Relaxed structures from a DFT study of Mg on Nb's site at the coherent twin boundary on (112) in Nb (Im-3m)

They can include metastable forms and reference structures, such as a clean host or a free molecule. Learned potentials proposed many of the starting structures, and made any amorphous part.

A guest at one site (MgNb155), relaxed in r2SCAN with the slip held:
156
Lattice="0 -9.3442 0 8.5832 4.6721 0 0 0 35.1298" pbc="T T T"
Nb 0.497 -7.008 0.649
Nb 0.502 -2.336 0.65
Nb 3.351 -7.008 0.656
Nb 3.362 -2.336 0.651
Nb 6.218 -2.336 0.657
Nb 6.217 2.336 0.652
Nb 2.408 -4.673 1.994
Nb 5.27 -4.679 2
Nb 8.136 -4.676 1.995
Nb 2.408 0.001 1.994
Nb 5.27 0.007 2
Nb 8.136 0.004 1.995
Nb 1.457 -2.336 3.346
Nb 4.329 -2.336 3.34
Nb 7.168 -2.336 3.329
Nb 4.318 2.336 3.342
Nb 1.444 -7.008 3.36
Nb 7.17 2.336 3.35
Nb 0.489 -4.669 4.699
Nb 3.351 -4.681 4.706
Nb 6.219 -4.677 4.71
Nb 0.489 -0.003 4.699
Nb 3.351 0.009 4.706
Nb 6.219 0.005 4.71
Nb 2.411 -2.336 6.001
Nb 5.254 -2.336 6.039
Nb 8.082 -2.336 6.002
Nb 8.106 2.336 6.043
Nb 2.392 -7.008 6.077
Nb 5.224 2.336 6.058
Nb 1.468 -4.629 7.336
Nb 1.468 -0.043 7.336
Nb 4.307 -4.671 7.385
Nb 7.171 -4.672 7.38
Nb 4.307 -0.001 7.385
Nb 7.171 0 7.38
Mg 0.58 -7.008 8.729
Nb 3.404 -2.336 8.731
Nb 6.248 -2.336 8.747
Nb 3.523 -7.008 8.79
Nb 0.605 -2.336 8.758
Nb 6.377 2.336 8.77
Nb 2.051 -4.684 10.102
Nb 4.894 -4.666 10.131
Nb 7.739 -4.641 10.137
Nb 2.051 0.012 10.102
Nb 4.894 -0.007 10.131
Nb 7.739 -0.031 10.137
Nb 2.893 -7.008 11.527
Nb 0.005 -2.336 11.505
Nb 2.858 -2.336 11.51
Nb 5.722 -2.336 11.509
Nb 5.736 2.336 11.504
Nb 8.582 -2.336 11.553
Nb 0.943 -4.684 12.826
Nb 3.809 -4.669 12.832
Nb 6.678 -4.665 12.835
Nb 0.943 0.012 12.826
Nb 3.809 -0.003 12.832
Nb 6.678 -0.007 12.835
Nb 1.928 -7.008 14.178
Nb 1.913 -2.336 14.173
Nb 4.776 -2.336 14.182
Nb 7.638 -2.336 14.22
Nb 4.802 2.336 14.179
Nb 7.648 2.336 14.179
Nb 0.024 -4.674 15.532
Nb 2.882 -4.672 15.527
Nb 5.743 -4.673 15.532
Nb 0.024 0.002 15.532
Nb 2.882 0 15.527
Nb 5.743 0.001 15.532
Nb 0.989 -7.008 16.887
Nb 3.844 -7.008 16.877
Nb 0.977 -2.336 16.881
Nb 3.836 -2.336 16.875
Nb 6.699 -2.336 16.884
Nb 6.698 2.336 16.881
Nb 1.932 -4.672 18.228
Nb 4.788 -4.672 18.231
Nb 7.651 -4.674 18.229
Nb 1.932 0 18.228
Nb 4.788 0 18.231
Nb 7.651 0.002 18.229
Nb 0.018 -7.008 19.574
Nb 2.876 -7.008 19.57
Nb 0.012 -2.336 19.572
Nb 2.878 -2.336 19.568
Nb 5.74 -2.336 19.572
Nb 5.735 2.336 19.576
Nb 0.972 -4.671 20.926
Nb 3.833 -4.672 20.925
Nb 6.695 -4.673 20.925
Nb 0.972 -0.001 20.926
Nb 3.833 0 20.925
Nb 6.695 0 20.925
Nb 1.93 -7.008 22.279
Nb 1.93 -2.336 22.278
Nb 4.792 -2.336 22.277
Nb 7.653 -2.336 22.278
Nb 4.79 2.336 22.279
Nb 7.651 2.336 22.28
Nb 0.044 -4.672 23.62
Nb 2.905 -4.671 23.62
Nb 5.766 -4.671 23.62
Nb 0.044 0 23.62
Nb 2.905 -0.001 23.62
Nb 5.766 -0.001 23.62
Nb 0.99 -7.008 24.942
Nb 3.85 -7.008 24.943
Nb 0.988 -2.336 24.942
Nb 3.85 -2.336 24.943
Nb 6.711 -2.336 24.944
Nb 6.711 2.336 24.944
Nb 1.831 -4.672 26.323
Nb 4.692 -4.671 26.323
Nb 7.554 -4.672 26.323
Nb 1.831 0 26.323
Nb 4.692 -0.001 26.323
Nb 7.554 0 26.323
Nb 0.399 -7.008 27.685
Nb 3.261 -7.008 27.684
Nb 0.401 -2.336 27.685
Nb 3.261 -2.336 27.687
Nb 6.122 -2.336 27.685
Nb 6.122 2.336 27.686
Nb 2.416 -4.672 29.065
Nb 5.278 -4.672 29.066
Nb 8.139 -4.672 29.066
Nb 2.416 0 29.065
Nb 5.278 -0.001 29.066
Nb 8.139 0 29.066
Nb 1.472 -7.008 30.385
Nb 1.473 -2.336 30.388
Nb 4.333 -2.336 30.39
Nb 7.195 -2.336 30.39
Nb 4.334 2.336 30.387
Nb 7.195 2.336 30.388
Nb 0.497 -4.672 31.731
Nb 3.358 -4.672 31.732
Nb 6.219 -4.673 31.731
Nb 0.497 0 31.731
Nb 3.358 0 31.732
Nb 6.219 0.001 31.731
Nb 2.399 -7.008 33.081
Nb 2.405 -2.336 33.085
Nb 5.263 -2.336 33.083
Nb 8.12 -2.336 33.083
Nb 5.261 2.336 33.081
Nb 8.123 2.336 33.085
Nb 1.447 -4.673 34.436
Nb 4.307 -4.675 34.435
Nb 7.169 -4.675 34.436
Nb 1.447 0.001 34.436
Nb 4.307 0.003 34.435
Nb 7.169 0.003 34.436

A guest at one site (MgNb155), relaxed in r2SCAN with the slip held:
156
Lattice="0 -9.3442 0 8.5832 4.6721 0 0 0 35.1298" pbc="T T T"
Nb 0.498 -7.002 0.647
Nb 3.353 -7.008 0.644
Nb 0.498 -2.342 0.647
Nb 3.353 -2.336 0.644
Nb 6.212 -2.328 0.656
Nb 6.212 2.328 0.656
Nb 2.408 -4.672 1.985
Nb 5.27 -4.672 1.988
Nb 8.121 -4.672 1.97
Nb 2.414 0 2.008
Nb 5.283 0 1.993
Nb 8.125 0 2.004
Nb 1.45 -7.001 3.345
Nb 1.45 -2.344 3.345
Nb 4.312 -2.34 3.356
Nb 7.183 -2.338 3.365
Nb 4.312 2.34 3.356
Nb 7.183 2.338 3.365
Nb 0.484 0 4.608
Nb 0.504 -4.672 4.714
Nb 3.389 -4.672 4.678
Nb 6.235 -4.672 4.708
Nb 3.355 0 4.719
Nb 6.197 0 4.711
Nb 2.412 -6.95 6.017
Nb 2.412 -2.394 6.017
Nb 5.268 -2.352 6.059
Nb 8.129 -2.352 6.058
Nb 5.268 2.352 6.059
Nb 8.129 2.352 6.058
Mg 1.469 0 7.328
Nb 1.442 -4.672 7.377
Nb 4.286 -4.672 7.378
Nb 7.142 -4.672 7.404
Nb 4.37 0 7.357
Nb 7.195 0 7.379
Nb 0.598 -6.984 8.791
Nb 3.452 -7.006 8.763
Nb 0.598 -2.36 8.791
Nb 3.452 -2.338 8.763
Nb 6.312 -2.343 8.757
Nb 6.312 2.343 8.757
Nb 2.016 -4.672 10.126
Nb 4.884 -4.672 10.14
Nb 4.868 0 10.096
Nb 7.729 0 10.129
Nb 7.702 -4.672 10.183
Nb 1.979 0 10.176
Nb 2.847 -7.029 11.503
Nb 2.847 -2.315 11.503
Nb 5.706 -2.334 11.511
Nb 8.579 -2.332 11.503
Nb 5.706 2.334 11.511
Nb 8.579 2.332 11.503
Nb 0.942 -4.672 12.835
Nb 3.801 -4.672 12.835
Nb 0.943 0 12.843
Nb 3.816 0 12.83
Nb 6.667 0 12.83
Nb 6.651 -4.672 12.854
Nb 1.93 -7.01 14.177
Nb 1.93 -2.334 14.177
Nb 4.781 -2.333 14.178
Nb 7.644 -2.331 14.177
Nb 4.781 2.333 14.178
Nb 7.644 2.331 14.177
Nb 0.022 -4.672 15.53
Nb 2.884 -4.672 15.527
Nb 5.745 -4.672 15.522
Nb 0.026 0 15.526
Nb 2.888 0 15.532
Nb 5.745 0 15.526
Nb 0.983 -7.008 16.88
Nb 3.844 -7.009 16.884
Nb 0.983 -2.336 16.88
Nb 3.844 -2.335 16.884
Nb 6.706 -2.337 16.883
Nb 6.706 2.337 16.883
Nb 1.932 -4.672 18.224
Nb 4.796 -4.672 18.225
Nb 7.656 -4.672 18.227
Nb 1.932 0 18.227
Nb 4.795 0 18.229
Nb 7.656 0 18.226
Nb 0.024 -7.008 19.57
Nb 2.885 -7.007 19.57
Nb 0.024 -2.336 19.57
Nb 2.885 -2.337 19.57
Nb 5.746 -2.336 19.57
Nb 5.746 2.336 19.57
Nb 0.981 -4.672 20.923
Nb 3.841 -4.672 20.923
Nb 6.703 -4.672 20.922
Nb 0.982 0 20.924
Nb 3.843 0 20.924
Nb 6.704 0 20.924
Nb 1.939 -7.008 22.275
Nb 1.939 -2.336 22.275
Nb 4.8 -2.336 22.276
Nb 7.661 -2.336 22.276
Nb 4.8 2.336 22.276
Nb 7.661 2.336 22.276
Nb 0.053 -4.672 23.619
Nb 2.913 -4.672 23.617
Nb 5.775 -4.672 23.618
Nb 0.053 0 23.619
Nb 2.913 0 23.617
Nb 5.775 0 23.62
Nb 0.996 -7.008 24.942
Nb 3.857 -7.008 24.942
Nb 0.996 -2.336 24.942
Nb 3.857 -2.336 24.942
Nb 6.719 -2.337 24.943
Nb 6.719 2.337 24.943
Nb 1.836 -4.672 26.321
Nb 4.698 -4.672 26.321
Nb 7.559 -4.672 26.321
Nb 1.835 0 26.322
Nb 4.698 0 26.321
Nb 7.559 0 26.321
Nb 0.397 -7.009 27.684
Nb 3.257 -7.008 27.682
Nb 0.397 -2.335 27.684
Nb 3.257 -2.336 27.682
Nb 6.118 -2.336 27.683
Nb 6.118 2.336 27.683
Nb 2.414 -4.672 29.065
Nb 5.273 -4.672 29.068
Nb 8.134 -4.672 29.068
Nb 2.414 0 29.061
Nb 5.274 0 29.065
Nb 8.136 0 29.064
Nb 1.467 -7.008 30.386
Nb 1.467 -2.336 30.386
Nb 4.329 -2.336 30.388
Nb 7.188 -2.336 30.389
Nb 4.329 2.336 30.388
Nb 7.188 2.336 30.389
Nb 0.489 -4.672 31.731
Nb 3.355 -4.672 31.73
Nb 6.216 -4.672 31.731
Nb 0.49 0 31.729
Nb 3.352 0 31.725
Nb 6.211 0 31.728
Nb 2.396 -7.009 33.078
Nb 2.396 -2.335 33.078
Nb 5.256 -2.335 33.08
Nb 8.118 -2.335 33.084
Nb 5.256 2.335 33.08
Nb 8.118 2.335 33.084
Nb 1.441 -4.672 34.43
Nb 4.305 -4.672 34.434
Nb 1.446 0 34.434
Nb 4.299 0 34.443
Nb 7.158 0 34.436
Nb 7.164 -4.672 34.451

A guest at one site (MgNb155), relaxed in r2SCAN with the slip held:
156
Lattice="0 -9.3442 0 8.5832 4.6721 0 0 0 35.1298" pbc="T T T"
Nb 0.491 -7.008 0.626
Nb 3.354 -2.336 0.645
Nb 6.22 -2.336 0.649
Nb 6.232 2.336 0.642
Nb 3.361 -7.008 0.657
Nb 0.496 -2.336 0.653
Nb 2.405 -4.668 1.994
Nb 5.266 -4.672 2.005
Nb 8.143 -4.666 2.008
Nb 2.405 -0.004 1.994
Nb 5.266 -0.001 2.005
Nb 8.143 -0.006 2.008
Nb 1.443 -7.008 3.299
Nb 4.334 -2.336 3.315
Nb 7.152 2.336 3.346
Nb 1.45 -2.336 3.361
Nb 7.183 -2.336 3.361
Nb 4.306 2.336 3.361
Nb 0.499 -4.687 4.712
Nb 6.231 -4.668 4.714
Nb 3.376 -4.629 4.675
Nb 0.499 0.015 4.712
Nb 3.376 -0.043 4.675
Nb 6.231 -0.004 4.714
Nb 5.205 -2.336 6.045
Nb 5.295 2.336 6.045
Nb 8.14 2.336 6.046
Mg 2.396 -7.008 6.073
Nb 2.38 -2.336 6.051
Nb 8.059 -2.336 6.072
Nb 4.273 -4.702 7.372
Nb 7.142 -4.672 7.374
Nb 1.413 -4.615 7.397
Nb 1.413 -0.057 7.397
Nb 4.273 0.03 7.372
Nb 7.142 0 7.374
Nb 0.595 -7.008 8.746
Nb 3.513 -7.008 8.818
Nb 0.565 -2.336 8.799
Nb 3.456 -2.336 8.753
Nb 6.334 -2.336 8.762
Nb 6.315 2.336 8.764
Nb 2.021 -4.674 10.129
Nb 4.883 -4.664 10.119
Nb 7.751 -4.668 10.124
Nb 2.021 0.002 10.129
Nb 4.883 -0.009 10.119
Nb 7.751 -0.005 10.124
Nb 0.014 -7.008 11.503
Nb 2.879 -7.008 11.515
Nb 0.002 -2.336 11.529
Nb 2.861 -2.336 11.503
Nb 5.732 -2.336 11.499
Nb 5.73 2.336 11.512
Nb 0.954 -4.675 12.833
Nb 3.819 -4.672 12.832
Nb 6.678 -4.664 12.829
Nb 0.954 0.003 12.833
Nb 3.819 0 12.832
Nb 6.678 -0.008 12.829
Nb 1.935 -7.008 14.172
Nb 1.931 -2.336 14.175
Nb 4.792 -2.336 14.168
Nb 7.651 -2.336 14.172
Nb 4.796 2.336 14.175
Nb 7.651 2.336 14.173
Nb 0.025 -4.675 15.527
Nb 2.887 -4.672 15.528
Nb 5.748 -4.67 15.526
Nb 0.025 0.003 15.527
Nb 2.887 0 15.528
Nb 5.748 -0.002 15.526
Nb 0.981 -7.008 16.879
Nb 3.842 -7.008 16.88
Nb 0.981 -2.336 16.88
Nb 3.841 -2.336 16.879
Nb 6.702 -2.336 16.881
Nb 6.703 2.336 16.879
Nb 1.928 -4.672 18.225
Nb 4.789 -4.672 18.225
Nb 7.65 -4.672 18.224
Nb 1.928 0 18.225
Nb 4.789 0 18.225
Nb 7.65 0 18.224
Nb 0.014 -7.008 19.569
Nb 2.875 -7.008 19.569
Nb 0.015 -2.336 19.569
Nb 2.876 -2.336 19.571
Nb 5.737 -2.336 19.57
Nb 5.736 2.336 19.569
Nb 0.971 -4.672 20.923
Nb 3.832 -4.672 20.923
Nb 6.693 -4.672 20.922
Nb 0.971 0 20.923
Nb 3.832 0 20.923
Nb 6.693 0 20.922
Nb 1.928 -7.008 22.274
Nb 1.928 -2.336 22.276
Nb 4.79 -2.336 22.275
Nb 7.651 -2.336 22.275
Nb 4.789 2.336 22.275
Nb 7.65 2.336 22.276
Nb 0.042 -4.672 23.618
Nb 2.903 -4.672 23.618
Nb 5.764 -4.672 23.618
Nb 0.042 0 23.618
Nb 2.903 0 23.618
Nb 5.764 0 23.618
Nb 0.985 -7.008 24.941
Nb 3.846 -7.008 24.94
Nb 0.987 -2.336 24.941
Nb 3.848 -2.336 24.942
Nb 6.707 -2.336 24.941
Nb 6.709 2.336 24.942
Nb 1.831 -4.673 26.321
Nb 4.692 -4.671 26.321
Nb 7.553 -4.672 26.322
Nb 1.831 0.001 26.321
Nb 4.692 -0.001 26.321
Nb 7.553 0 26.322
Nb 0.4 -7.008 27.688
Nb 3.261 -7.008 27.679
Nb 0.402 -2.336 27.682
Nb 3.262 -2.336 27.684
Nb 6.124 -2.336 27.685
Nb 6.122 2.336 27.683
Nb 2.42 -4.672 29.064
Nb 5.281 -4.671 29.065
Nb 8.141 -4.673 29.066
Nb 2.42 0 29.064
Nb 5.281 -0.001 29.065
Nb 8.141 0.001 29.066
Nb 1.474 -7.008 30.387
Nb 1.474 -2.336 30.387
Nb 4.338 -2.336 30.388
Nb 7.2 -2.336 30.389
Nb 4.335 2.336 30.385
Nb 7.194 2.336 30.387
Nb 0.501 -4.671 31.73
Nb 3.362 -4.672 31.728
Nb 6.222 -4.674 31.729
Nb 0.501 -0.001 31.73
Nb 3.362 0 31.728
Nb 6.222 0.002 31.729
Nb 2.407 -7.008 33.085
Nb 2.407 -2.336 33.079
Nb 5.268 -2.336 33.081
Nb 8.125 -2.336 33.096
Nb 5.266 2.336 33.089
Nb 8.125 2.336 33.082
Nb 1.451 -4.67 34.435
Nb 4.308 -4.672 34.433
Nb 7.169 -4.677 34.443
Nb 1.451 -0.002 34.435
Nb 4.308 0 34.433
Nb 7.169 0.005 34.443

A guest at one site (MgNb155), relaxed in r2SCAN with the slip held:
156
Lattice="0 -9.3442 0 8.5832 4.6721 0 0 0 35.1298" pbc="T T T"
Nb 3.383 -6.958 0.624
Nb 3.383 -2.386 0.624
Nb 0.503 -7.022 0.657
Nb 0.503 -2.322 0.657
Nb 6.235 -2.34 0.662
Nb 6.235 2.34 0.662
Nb 2.411 -4.672 2.004
Nb 5.237 -4.672 2.005
Nb 8.069 -4.672 2.006
Mg 2.412 0 2.009
Nb 5.34 0 1.998
Nb 8.169 0 2.005
Nb 1.429 -6.959 3.388
Nb 1.429 -2.386 3.388
Nb 4.304 -2.317 3.355
Nb 7.162 -2.334 3.355
Nb 4.304 2.317 3.355
Nb 7.162 2.334 3.355
Nb 0.478 -4.672 4.744
Nb 3.36 -4.672 4.705
Nb 6.237 -4.672 4.724
Nb 0.499 0 4.704
Nb 6.215 0 4.712
Nb 3.365 0 4.773
Nb 5.238 -2.334 6.049
Nb 5.238 2.334 6.049
Nb 2.387 -7.006 6.06
Nb 2.387 -2.338 6.06
Nb 8.112 -2.334 6.055
Nb 8.112 2.334 6.055
Nb 1.439 -4.672 7.39
Nb 4.303 -4.672 7.379
Nb 7.15 -4.672 7.393
Nb 1.435 0 7.374
Nb 4.3 0 7.402
Nb 7.158 0 7.389
Nb 0.597 -7.008 8.77
Nb 3.454 -7.006 8.765
Nb 0.597 -2.336 8.77
Nb 3.454 -2.338 8.765
Nb 6.319 -2.339 8.758
Nb 6.319 2.339 8.758
Nb 2.024 -4.672 10.131
Nb 4.889 -4.672 10.122
Nb 7.751 -4.672 10.125
Nb 2.027 0 10.126
Nb 4.892 0 10.121
Nb 7.75 0 10.127
Nb 0.008 -7.009 11.507
Nb 2.87 -7.008 11.507
Nb 0.008 -2.335 11.507
Nb 2.87 -2.336 11.507
Nb 5.73 -2.338 11.507
Nb 5.73 2.338 11.507
Nb 0.952 -4.672 12.831
Nb 3.816 -4.672 12.829
Nb 6.674 -4.672 12.83
Nb 0.954 0 12.829
Nb 3.816 0 12.83
Nb 6.674 0 12.828
Nb 1.929 -7.008 14.172
Nb 1.929 -2.336 14.172
Nb 4.789 -2.337 14.172
Nb 7.649 -2.337 14.172
Nb 4.789 2.337 14.172
Nb 7.649 2.337 14.172
Nb 0.024 -4.672 15.525
Nb 2.885 -4.672 15.525
Nb 5.747 -4.672 15.525
Nb 0.025 0 15.525
Nb 2.886 0 15.525
Nb 5.746 0 15.524
Nb 0.98 -7.008 16.877
Nb 3.842 -7.008 16.878
Nb 0.98 -2.336 16.877
Nb 3.842 -2.336 16.878
Nb 6.703 -2.336 16.878
Nb 6.703 2.336 16.878
Nb 1.928 -4.672 18.221
Nb 4.79 -4.672 18.222
Nb 7.651 -4.672 18.222
Nb 1.928 0 18.223
Nb 4.789 0 18.222
Nb 7.649 0 18.222
Nb 0.015 -7.008 19.567
Nb 2.876 -7.008 19.567
Nb 0.015 -2.336 19.567
Nb 2.876 -2.336 19.567
Nb 5.737 -2.336 19.567
Nb 5.737 2.336 19.567
Nb 0.972 -4.672 20.919
Nb 3.833 -4.672 20.919
Nb 6.693 -4.672 20.919
Nb 0.971 0 20.92
Nb 3.832 0 20.92
Nb 6.694 0 20.919
Nb 1.929 -7.008 22.272
Nb 1.929 -2.336 22.272
Nb 4.79 -2.337 22.273
Nb 7.65 -2.336 22.273
Nb 4.79 2.337 22.273
Nb 7.65 2.336 22.273
Nb 0.043 -4.672 23.615
Nb 2.904 -4.672 23.615
Nb 5.764 -4.672 23.616
Nb 0.042 0 23.618
Nb 2.904 0 23.613
Nb 5.765 0 23.614
Nb 0.987 -7.008 24.937
Nb 3.848 -7.009 24.938
Nb 0.987 -2.336 24.937
Nb 3.848 -2.335 24.938
Nb 6.71 -2.337 24.938
Nb 6.71 2.337 24.938
Nb 1.829 -4.672 26.318
Nb 4.692 -4.672 26.32
Nb 7.556 -4.672 26.322
Nb 1.831 0 26.314
Nb 4.691 0 26.318
Nb 7.551 0 26.315
Nb 0.399 -7.005 27.679
Nb 3.261 -7.009 27.68
Nb 0.399 -2.339 27.679
Nb 3.261 -2.335 27.68
Nb 6.12 -2.334 27.679
Nb 6.12 2.334 27.679
Nb 2.42 -4.672 29.059
Nb 5.282 -4.672 29.06
Nb 8.138 -4.672 29.073
Nb 2.42 0 29.061
Nb 5.28 0 29.069
Nb 8.142 0 29.061
Nb 1.477 -7.006 30.383
Nb 1.477 -2.338 30.383
Nb 4.336 -2.335 30.383
Nb 7.196 -2.332 30.389
Nb 4.336 2.335 30.383
Nb 7.196 2.332 30.389
Nb 0.499 -4.672 31.729
Nb 3.358 -4.672 31.724
Nb 6.221 -4.672 31.726
Nb 0.491 0 31.704
Nb 3.363 0 31.735
Nb 6.231 0 31.718
Nb 2.398 -7.005 33.08
Nb 2.398 -2.339 33.08
Nb 5.26 -2.336 33.092
Nb 8.133 -2.341 33.091
Nb 5.26 2.336 33.092
Nb 8.133 2.341 33.091
Nb 1.446 -4.672 34.446
Nb 4.328 -4.672 34.407
Nb 7.173 -4.672 34.44
Nb 1.439 0 34.381
Nb 4.309 0 34.45
Nb 7.145 0 34.428

A guest at one site (MgNb155), relaxed in r2SCAN with the slip held:
156
Lattice="0 -9.3442 0 8.5832 4.6721 0 0 0 35.1298" pbc="T T T"
Mg 0.498 -7.008 0.657
Nb 3.424 -7.008 0.657
Nb 0.498 -2.336 0.657
Nb 3.324 -2.336 0.659
Nb 6.155 -2.336 0.657
Nb 6.255 2.336 0.655
Nb 2.403 -4.686 2
Nb 5.257 -4.677 1.999
Nb 8.11 -4.723 2.036
Nb 2.403 0.014 2
Nb 5.257 0.005 1.999
Nb 8.11 0.051 2.036
Nb 7.179 -2.336 3.342
Nb 1.461 -7.008 3.417
Nb 1.459 -2.336 3.354
Nb 4.338 -2.336 3.372
Nb 4.311 2.336 3.358
Nb 7.159 2.336 3.392
Nb 0.503 -4.669 4.719
Nb 3.351 -4.676 4.705
Nb 6.227 -4.674 4.707
Nb 0.503 -0.003 4.719
Nb 3.351 0.004 4.705
Nb 6.227 0.002 4.707
Nb 2.391 -7.008 6.08
Nb 2.388 -2.336 6.061
Nb 5.235 -2.336 6.066
Nb 8.101 -2.336 6.052
Nb 5.245 2.336 6.06
Nb 8.111 2.336 6.068
Nb 1.44 -4.671 7.386
Nb 4.305 -4.669 7.378
Nb 7.164 -4.674 7.386
Nb 1.44 -0.001 7.386
Nb 4.305 -0.003 7.378
Nb 7.164 0.002 7.386
Nb 0.593 -7.008 8.762
Nb 3.456 -7.008 8.753
Nb 0.594 -2.336 8.768
Nb 3.457 -2.336 8.764
Nb 6.317 -2.336 8.753
Nb 6.314 2.336 8.766
Nb 2.027 -4.672 10.129
Nb 4.889 -4.669 10.125
Nb 7.749 -4.67 10.128
Nb 2.027 -0.001 10.129
Nb 4.889 -0.003 10.125
Nb 7.749 -0.002 10.128
Nb 0.011 -7.008 11.506
Nb 2.871 -7.008 11.505
Nb 0.006 -2.336 11.508
Nb 2.87 -2.336 11.507
Nb 5.73 -2.336 11.505
Nb 5.729 2.336 11.507
Nb 0.951 -4.673 12.829
Nb 3.813 -4.672 12.83
Nb 6.673 -4.671 12.83
Nb 0.951 0.001 12.829
Nb 3.813 0 12.83
Nb 6.673 -0.001 12.83
Nb 1.927 -7.008 14.172
Nb 1.927 -2.336 14.172
Nb 4.788 -2.336 14.172
Nb 7.649 -2.336 14.172
Nb 4.788 2.336 14.172
Nb 7.649 2.336 14.172
Nb 0.024 -4.672 15.524
Nb 2.885 -4.672 15.525
Nb 5.745 -4.672 15.524
Nb 0.024 0 15.524
Nb 2.885 0 15.525
Nb 5.745 0 15.524
Nb 0.98 -7.008 16.878
Nb 3.842 -7.008 16.878
Nb 0.98 -2.336 16.877
Nb 3.842 -2.336 16.878
Nb 6.703 -2.336 16.878
Nb 6.702 2.336 16.877
Nb 1.928 -4.672 18.222
Nb 4.79 -4.672 18.222
Nb 7.651 -4.672 18.222
Nb 1.928 0 18.222
Nb 4.79 0 18.222
Nb 7.651 0 18.222
Nb 0.016 -7.008 19.566
Nb 2.876 -7.008 19.566
Nb 0.016 -2.336 19.567
Nb 2.877 -2.336 19.567
Nb 5.737 -2.336 19.566
Nb 5.737 2.336 19.566
Nb 0.972 -4.672 20.919
Nb 3.834 -4.672 20.92
Nb 6.694 -4.672 20.919
Nb 0.972 0 20.919
Nb 3.834 0 20.92
Nb 6.694 0 20.919
Nb 1.93 -7.008 22.271
Nb 1.93 -2.336 22.272
Nb 4.792 -2.336 22.271
Nb 7.652 -2.336 22.271
Nb 4.791 2.336 22.271
Nb 7.652 2.336 22.271
Nb 0.045 -4.673 23.614
Nb 2.906 -4.673 23.614
Nb 5.766 -4.672 23.614
Nb 0.045 0.001 23.614
Nb 2.906 0.001 23.614
Nb 5.766 0 23.614
Nb 0.985 -7.008 24.938
Nb 3.849 -7.008 24.938
Nb 0.99 -2.336 24.935
Nb 3.85 -2.336 24.937
Nb 6.708 -2.336 24.939
Nb 6.709 2.336 24.937
Nb 1.83 -4.674 26.316
Nb 4.69 -4.675 26.319
Nb 7.552 -4.673 26.315
Nb 1.83 0.002 26.316
Nb 4.69 0.003 26.319
Nb 7.552 0.001 26.315
Nb 0.403 -7.008 27.681
Nb 3.262 -7.008 27.691
Nb 0.402 -2.336 27.676
Nb 3.265 -2.336 27.678
Nb 6.123 -2.336 27.691
Nb 6.122 2.336 27.68
Nb 2.415 -4.67 29.057
Nb 5.275 -4.675 29.066
Nb 8.139 -4.674 29.058
Nb 2.415 -0.002 29.057
Nb 5.275 0.003 29.066
Nb 8.139 0.001 29.058
Nb 1.478 -7.008 30.391
Nb 1.468 -2.336 30.376
Nb 4.334 -2.336 30.384
Nb 7.189 -2.336 30.364
Nb 4.344 2.336 30.378
Nb 7.192 2.336 30.383
Nb 0.493 -4.669 31.725
Nb 3.353 -4.67 31.736
Nb 6.228 -4.668 31.738
Nb 0.493 -0.003 31.725
Nb 3.353 -0.002 31.736
Nb 6.228 -0.004 31.738
Nb 8.118 -2.336 33.026
Nb 2.4 -7.008 33.101
Nb 2.42 -2.336 33.052
Nb 5.268 -2.336 33.086
Nb 5.241 2.336 33.072
Nb 8.12 2.336 33.089
Nb 4.322 -4.667 34.445
Nb 7.176 -4.658 34.444
Nb 1.47 -4.621 34.408
Nb 1.47 -0.051 34.408
Nb 4.322 -0.005 34.445
Nb 7.176 -0.014 34.444
